Relaxed surfaces of SrVO3 (Pm-3m)

Miller indices refer to the conventional cell with roughly a = 3.8 Å. A slab's termination, or an adsorbate's site, needn't be the most stable one. Unless it was free, the lattice is the bulk crystal's, which may come from another functional.

A (100) slab (6 O, 2 Sr and 2 V atoms), relaxed in RPBE with the first 5 atoms held:
10
Lattice="3.8939 0 0 0 3.8939 0 0 0 21.2409" pbc="T T F"
O 1.947 0 9.647
O 0 1.947 9.647
V 1.947 1.947 9.647
Sr 0 0 11.594
O 1.947 1.947 11.594
O 1.947 1.947 7.687
Sr 0 0 7.861
V 1.947 1.947 13.425
O 1.947 0 13.522
O 0 1.947 13.522

A (100) slab (6 O, 2 Sr and 2 V atoms, net moment 0.2 μB), relaxed in RPBE with the first 5 atoms held:
10
Lattice="3.8939 0 0 0 3.8939 0 0 0 21.2409" pbc="T T F"
O 1.947 1.947 6.437
Sr 0 0 6.611
O 1.947 0 8.397
O 0 1.947 8.397
V 1.947 1.947 8.397
O 1.947 1.947 10.39
Sr 0 0 10.521
V 1.947 1.947 12.235
O 1.947 0 12.341
O 0 1.947 12.341

A (100) slab (6 O, 2 Sr and 2 V atoms, net moment 0.2 μB), relaxed in RPBE with the first 5 atoms held:
10
Lattice="3.8939 0 0 0 3.8939 0 0 0 21.2409" pbc="T T F"
O 1.947 0 6.469
O 0 1.947 6.469
V 1.947 1.947 6.566
Sr 0 0 8.397
O 1.947 1.947 8.397
O 1.947 0 10.419
O 0 1.947 10.419
V 1.947 1.947 10.461
Sr 0 0 12.198
O 1.947 1.947 12.399

A (100) slab with Cl added as an adsorbate (1 Cl, 12 O, 4 Sr and 4 V atoms, net moment 2.4 μB), relaxed in RPBE with the first 10 atoms held:
21
Lattice="3.8939 3.8939 0 -3.8939 3.8939 0 0 0 21.2409" pbc="T T F"
O 0 1.947 6.469
O -1.947 3.894 6.469
O 1.947 3.894 6.469
O 0 5.841 6.469
V -1.947 1.947 6.566
V 1.947 1.947 6.566
Sr 0 0 8.397
O -1.947 1.947 8.397
O 1.947 1.947 8.397
Sr 0 3.894 8.397
O -0.001 5.841 10.231
O -1.947 3.893 10.394
O 1.947 3.895 10.394
O 0.002 1.947 10.514
V -1.895 5.841 10.484
V 1.896 5.841 10.484
O -1.717 5.841 12.245
O 1.717 5.841 12.245
Sr 0 0.077 12.424
Sr 0 3.817 12.424
Cl -0.002 1.947 14.617
